Relaxed structures: TaNi6Zn

In TaNi6Zn, one Zn atom in 6 was replaced by Al or Au. All runs used one cell of 48 atoms, in which the atoms and the lattice relaxed.

TaNi6Zn (P-6m2), relaxed in HSE06:
{"group": "P-6m2", "cell": {"a": 5.11, "c": 4.084}, "sites": [["Ni", "3j", 0.5022, 0.0043, 0], ["Ni", "3k", 0.342, 0.171, 0.5], ["Ta", "1a", 0, 0, 0], ["Zn", "1d", "1/3", "2/3", 0.5]]}

Al substituting for Zn in TaNi6Zn (P-6m2), 1 in 6, relaxed in r2SCAN:
{"group": "P-62m", "cell": {"a": 8.828, "c": 8.185}, "sites": [["Al", "1a", 0, 0, 0], ["Ni", "3f", 0, 0.5057, 0], ["Ni", "3g", 0, 0.5059, 0.5], ["Ni", "6i", 0, 0.8313, 0.2495], ["Ni", "6j", 0.1606, 0.8278, 0], ["Ni", "6k", 0.161, 0.8274, 0.5], ["Ni", "12l", 0.1649, 0.6668, 0.2498], ["Ta", "6i", 0, 0.3332, 0.2503], ["Zn", "1b", 0, 0, 0.5], ["Zn", "2c", "1/3", "2/3", 0], ["Zn", "2d", "1/3", "2/3", 0.5]]}

Al substituting for Zn in TaNi6Zn (P-6m2), 1 in 6, relaxed in PBEsol:
{"group": "P-62m", "cell": {"a": 8.806, "c": 8.164}, "sites": [["Al", "1b", 0, 0, 0.5], ["Ni", "3f", 0, 0.4942, 0], ["Ni", "3g", 0, 0.4945, 0.5], ["Ni", "6i", 0, 0.1687, 0.2504], ["Ni", "6j", 0.1611, 0.3336, 0], ["Ni", "6k", 0.1608, 0.3329, 0.5], ["Ni", "12l", 0.165, 0.4982, 0.2502], ["Ta", "6i", 0, 0.6667, 0.2497], ["Zn", "1a", 0, 0, 0], ["Zn", "2c", "1/3", "2/3", 0], ["Zn", "2d", "1/3", "2/3", 0.5]]}

Al substituting for Zn in TaNi6Zn (P-6m2), 1 in 6, relaxed in HSE06:
{"group": "P-62m", "cell": {"a": 8.84, "c": 8.179}, "sites": [["Al", "1b", 0, 0, 0.5], ["Ni", "3f", 0, 0.4953, 0], ["Ni", "3g", 0, 0.4955, 0.5], ["Ni", "6i", 0, 0.1683, 0.2512], ["Ni", "6j", 0.1621, 0.3333, 0], ["Ni", "6k", 0.1616, 0.3319, 0.5], ["Ni", "12l", 0.1645, 0.4974, 0.2503], ["Ta", "6i", 0, 0.6664, 0.2493], ["Zn", "1a", 0, 0, 0], ["Zn", "2c", "1/3", "2/3", 0], ["Zn", "2d", "1/3", "2/3", 0.5]]}

Au substituting for Zn in TaNi6Zn (P-6m2), 1 in 6, relaxed in r2SCAN:
{"group": "P-62m", "cell": {"a": 8.855, "c": 8.198}, "sites": [["Au", "1b", 0, 0, 0.5], ["Ni", "3f", 0, 0.4948, 0], ["Ni", "3g", 0, 0.4956, 0.5], ["Ni", "6i", 0, 0.1709, 0.2461], ["Ni", "6j", 0.1619, 0.3349, 0], ["Ni", "6k", 0.1631, 0.3389, 0.5], ["Ni", "12l", 0.1647, 0.4993, 0.2497], ["Ta", "6i", 0, 0.6669, 0.2498], ["Zn", "1a", 0, 0, 0], ["Zn", "2c", "1/3", "2/3", 0], ["Zn", "2d", "1/3", "2/3", 0.5]]}

Au substituting for Zn in TaNi6Zn (P-6m2), 1 in 6, relaxed in PBEsol:
{"group": "P-62m", "cell": {"a": 8.83, "c": 8.178}, "sites": [["Au", "1b", 0, 0, 0.5], ["Ni", "3f", 0, 0.4949, 0], ["Ni", "3g", 0, 0.4957, 0.5], ["Ni", "6i", 0, 0.1709, 0.2462], ["Ni", "6j", 0.162, 0.3348, 0], ["Ni", "6k", 0.163, 0.3385, 0.5], ["Ni", "12l", 0.1648, 0.4993, 0.2496], ["Ta", "6i", 0, 0.6669, 0.2498], ["Zn", "1a", 0, 0, 0], ["Zn", "2c", "1/3", "2/3", 0], ["Zn", "2d", "1/3", "2/3", 0.5]]}

Au substituting for Zn in TaNi6Zn (P-6m2), 1 in 6, relaxed in HSE06:
{"group": "P-62m", "cell": {"a": 8.87, "c": 8.19}, "sites": [["Au", "1b", 0, 0, 0.5], ["Ni", "3f", 0, 0.4959, 0], ["Ni", "3g", 0, 0.4968, 0.5], ["Ni", "6i", 0, 0.171, 0.2463], ["Ni", "6j", 0.1633, 0.3348, 0], ["Ni", "6k", 0.1647, 0.3387, 0.5], ["Ni", "12l", 0.1642, 0.499, 0.2499], ["Ta", "6i", 0, 0.6669, 0.2499], ["Zn", "1a", 0, 0, 0], ["Zn", "2c", "1/3", "2/3", 0], ["Zn", "2d", "1/3", "2/3", 0.5]]}
